Relaxed crystal structures

Sr2CdO3 (P-3m1), relaxed in r2SCAN+rVV10:
{"group": "P-3m1", "cell": {"a": 3.551, "c": 8.46}, "sites": [["Cd", "1a", 0, 0, 0], ["Sr", "2d", "1/3", "2/3", 0.6782], ["O", "2d", "1/3", "2/3", 0.151], ["O", "1b", 0, 0, 0.5]]}

K2CdO(O2) (Cc), relaxed in r2SCAN+rVV10:
{"group": "Ia", "cell": {"a": 6.478, "b": 10.091, "c": 6.451, "beta": 94.61}, "sites": [["Cd", "4a", 0, 0.2286, 0.25], ["K", "4a", 0.0857, 0.6047, -0.0275], ["K", "4a", 0.8615, 0.9049, 0.9249], ["O", "4a", 0.172, 0.3359, 0.0306], ["O", "4a", 0.7396, 0.1167, 0.0945], ["O", "4a", 0.74, 0.1463, 0.8671]]}

Cs2CdSe3 (Cc), relaxed in r2SCAN+rVV10:
{"group": "Ia", "cell": {"a": 7.19, "b": 15.269, "c": 8.325, "beta": 93.01}, "sites": [["Cd", "4a", 0, 0.2452, 0.25], ["Cs", "4a", 0.09, 0.5725, 0.979], ["Cs", "4a", 0.8346, 0.8878, 0.9731], ["Se", "4a", 0.1458, 0.3318, 0.0119], ["Se", "4a", 0.8247, 0.104, 0.1319], ["Se", "4a", 0.8168, 0.1119, 0.8472]]}

CdBr2Cl3 (P-1), relaxed in r2SCAN+rVV10:
{"group": "P-1", "cell": {"a": 3.88, "b": 9.687, "c": 10.579, "alpha": 65.54, "beta": 104.76, "gamma": 107.43}, "sites": [["Cd", "2i", 0.3989, 0.071, 0.1285], ["Cl", "2i", 0.6555, 0.294, 0.2154], ["Cl", "2i", 0.9122, 0.9111, 0.3107], ["Cl", "2i", 0.8465, 0.1753, 0.944], ["Br", "1e", 0.5, 0.5, 0], ["Br", "1b", 0, 0, 0.5], ["Br", "2i", 0.6861, 0.5312, 0.5925]]}

CdBr3Cl2 (P-1), relaxed in r2SCAN+rVV10:
{"group": "P-1", "cell": {"a": 3.92, "b": 10.064, "c": 10.577, "alpha": 65.68, "beta": 103.52, "gamma": 109.73}, "sites": [["Cd", "2i", 0.3952, 0.0703, 0.127], ["Br", "2i", 0.6652, 0.2934, 0.224], ["Cl", "2i", 0.8762, 0.9138, 0.3087], ["Cl", "2i", 0.8648, 0.1701, 0.944], ["Br", "1e", 0.5, 0.5, 0], ["Br", "1b", 0, 0, 0.5], ["Br", "2i", 0.6893, 0.5352, 0.5891]]}

CdI2Cl3 (P-1), relaxed in r2SCAN+rVV10:
{"group": "P-1", "cell": {"a": 4.028, "b": 10.335, "c": 10.874, "alpha": 65.12, "beta": 103.38, "gamma": 109.4}, "sites": [["Cd", "2i", 0.386, 0.064, 0.1233], ["Cl", "2i", 0.6349, 0.2751, 0.2066], ["Cl", "2i", 0.876, 0.918, 0.2971], ["Cl", "2i", 0.8599, 0.1647, 0.9483], ["I", "1e", 0.5, 0.5, 0], ["I", "1b", 0, 0, 0.5], ["I", "2i", 0.7049, 0.5333, 0.6043]]}

CdBr2Cl3 (P-1), relaxed in r2SCAN+rVV10:
{"group": "P-1", "cell": {"a": 3.924, "b": 11.427, "c": 16.506, "alpha": 71.12, "beta": 75.4, "gamma": 73.21}, "sites": [["Cd", "2i", 0.1921, 0.9337, 0.107], ["Cd", "2i", 0.5774, 0.8022, 0.327], ["Cl", "2i", 0.6123, 0.1, 0.0498], ["Cl", "2i", 0.0025, 0.9646, 0.2647], ["Cl", "2i", 0.4214, 0.8097, 0.4812], ["Cl", "2i", 0.766, 0.7708, 0.1661], ["Cl", "2i", 0.1995, 0.6222, 0.355], ["Cl", "2i", 0.1072, 0.3651, 0.3278], ["Br", "1f", 0.5, 0, 0.5], ["Br", "1g", 0, 0.5, 0.5], ["Br", "2i", 0.6534, 0.3525, 0.0902], ["Br", "2i", 0.6977, 0.5249, 0.1263], ["Br", "2i", 0.0543, 0.201, 0.2993]]}

CdBr2Cl3 (P1), no spin, relaxed in r2SCAN+rVV10:
{"group": "P1", "cell": {"a": 3.887, "b": 15.136, "c": 12.765, "alpha": 65.62, "beta": 99, "gamma": 87.24}, "sites": [["Cd", "1a", 0.26, 0.071, 0.068], ["Cd", "1a", 0.6954, 0.9242, 0.9259], ["Cd", "1a", 0.8069, 0.218, 0.2033], ["Cd", "1a", 0.1379, 0.7741, 0.7965], ["Cl", "1a", 0.6674, 0.1052, 0.9104], ["Cl", "1a", 0.2904, 0.8927, 0.0819], ["Cl", "1a", 0.2184, 0.2497, 0.0493], ["Cl", "1a", 0.7243, 0.7436, 0.9483], ["Cl", "1a", 0.7358, 0.3858, 0.1985], ["Cl", "1a", 0.1792, 0.6038, 0.8012], ["Cl", "1a", 0.8472, 0.0366, 0.2207], ["Cl", "1a", 0.1026, 0.9578, 0.7727], ["Cl", "1a", 0.3999, 0.163, 0.3678], ["Cl", "1a", 0.5391, 0.8216, 0.6323], ["Cl", "1a", 0.8052, 0.3916, 0.7942], ["Cl", "1a", 0.8606, 0.8094, 0.3988], ["Br", "1a", 0.4457, 0.4988, -0.0037], ["Br", "1a", 0.4667, -0.009, 0.5006], ["Br", "1a", 0.9534, 0.3133, 0.4738], ["Br", "1a", 0.2609, 0.223, 0.6626], ["Br", "1a", 0.5507, 0.4637, 0.6089], ["Br", "1a", 0.1892, 0.5157, 0.3572], ["Br", "1a", 0.2753, 0.6732, 0.2361], ["Br", "1a", 0.7591, 0.6601, 0.5053]]}

CdBr2Cl3 (P1), relaxed in r2SCAN+rVV10:
{"group": "P1", "cell": {"a": 3.886, "b": 15.136, "c": 12.765, "alpha": 65.61, "beta": 99.01, "gamma": 87.24}, "sites": [["Cd", "1a", 0.26, 0.071, 0.068], ["Cd", "1a", 0.6953, 0.9242, 0.926], ["Cd", "1a", 0.807, 0.2181, 0.2032], ["Cd", "1a", 0.1377, 0.7742, 0.7965], ["Cl", "1a", 0.6674, 0.1052, 0.9104], ["Cl", "1a", 0.2904, 0.8927, 0.0819], ["Cl", "1a", 0.2184, 0.2497, 0.0492], ["Cl", "1a", 0.7241, 0.7436, 0.9483], ["Cl", "1a", 0.7359, 0.3858, 0.1985], ["Cl", "1a", 0.1786, 0.6038, 0.8011], ["Cl", "1a", 0.8472, 0.0366, 0.2206], ["Cl", "1a", 0.1024, 0.9578, 0.7727], ["Cl", "1a", 0.3999, 0.1631, 0.3677], ["Cl", "1a", 0.5389, 0.8217, 0.6323], ["Cl", "1a", 0.8051, 0.3917, 0.7941], ["Cl", "1a", 0.8608, 0.8095, 0.3987], ["Br", "1a", 0.4454, 0.4989, 0.9962], ["Br", "1a", 0.4665, 0.9911, 0.5005], ["Br", "1a", 0.9534, 0.3133, 0.4738], ["Br", "1a", 0.261, 0.223, 0.6626], ["Br", "1a", 0.5507, 0.4637, 0.6088], ["Br", "1a", 0.1895, 0.5156, 0.3572], ["Br", "1a", 0.2755, 0.6732, 0.2361], ["Br", "1a", 0.7592, 0.6602, 0.5053]]}

CdBr2Cl3 (P-1), relaxed in r2SCAN+rVV10:
{"group": "P-1", "cell": {"a": 3.887, "b": 9.445, "c": 10.505, "alpha": 66.22, "beta": 103.35, "gamma": 104.39}, "sites": [["Cd", "2i", 0.3767, 0.0675, 0.1305], ["Cl", "2i", 0.6285, 0.2904, 0.22], ["Cl", "2i", 0.9048, 0.9051, 0.3119], ["Cl", "2i", 0.8276, 0.1778, 0.9463], ["Br", "1e", 0.5, 0.5, 0], ["Br", "1b", 0, 0, 0.5], ["Br", "2i", 0.4777, 0.5525, 0.5792]]}

CdBr2Cl3 (P-1), no spin, relaxed in r2SCAN+rVV10:
{"group": "P-1", "cell": {"a": 3.887, "b": 9.446, "c": 10.505, "alpha": 66.22, "beta": 103.35, "gamma": 104.39}, "sites": [["Cd", "2i", 0.3767, 0.0675, 0.1305], ["Cl", "2i", 0.6285, 0.2904, 0.22], ["Cl", "2i", 0.9048, 0.9051, 0.3119], ["Cl", "2i", 0.8276, 0.1778, 0.9463], ["Br", "1e", 0.5, 0.5, 0], ["Br", "1b", 0, 0, 0.5], ["Br", "2i", 0.4778, 0.5525, 0.5792]]}

CdBr2Cl3 (P1), no spin, relaxed in r2SCAN+rVV10:
{"group": "P1", "cell": {"a": 3.891, "b": 9.377, "c": 21.152, "alpha": 66.65, "beta": 103.74, "gamma": 103.88}, "sites": [["Cd", "1a", 0.3767, 0.0675, 0.064], ["Cd", "1a", 0.6171, 0.9292, 0.9335], ["Cd", "1a", 0.3602, 0.0617, 0.5692], ["Cd", "1a", 0.6046, 0.9333, 0.4366], ["Cl", "1a", 0.6192, 0.2854, 0.1119], ["Cl", "1a", 0.3817, 0.7017, 0.8907], ["Cl", "1a", 0.6092, 0.2841, 0.6156], ["Cl", "1a", 0.3676, 0.7008, 0.3952], ["Cl", "1a", 0.0874, 0.0905, 0.8453], ["Cl", "1a", 0.8946, 0.8946, 0.6594], ["Cl", "1a", 0.0732, 0.0898, 0.3495], ["Cl", "1a", 0.8091, 0.175, 0.4793], ["Cl", "1a", 0.8205, 0.175, 0.9736], ["Cl", "1a", 0.1725, 0.8196, 0.0253], ["Cl", "1a", 0.1599, 0.8192, 0.5288], ["Cl", "1a", 0.4973, 0.5387, 0.7874], ["Br", "1a", 0.9118, 0.8797, 0.1612], ["Br", "1a", 0.5006, 0.4963, 1.0004], ["Br", "1a", 0.4885, 0.4951, 0.5047], ["Br", "1a", -0.0095, -0.0126, 0.2539], ["Br", "1a", -0.0096, -0.0095, 0.752], ["Br", "1a", 0.4675, 0.5366, 0.2963], ["Br", "1a", 0.5044, 0.4339, 0.2157], ["Br", "1a", 0.532, 0.4371, 0.7138]]}
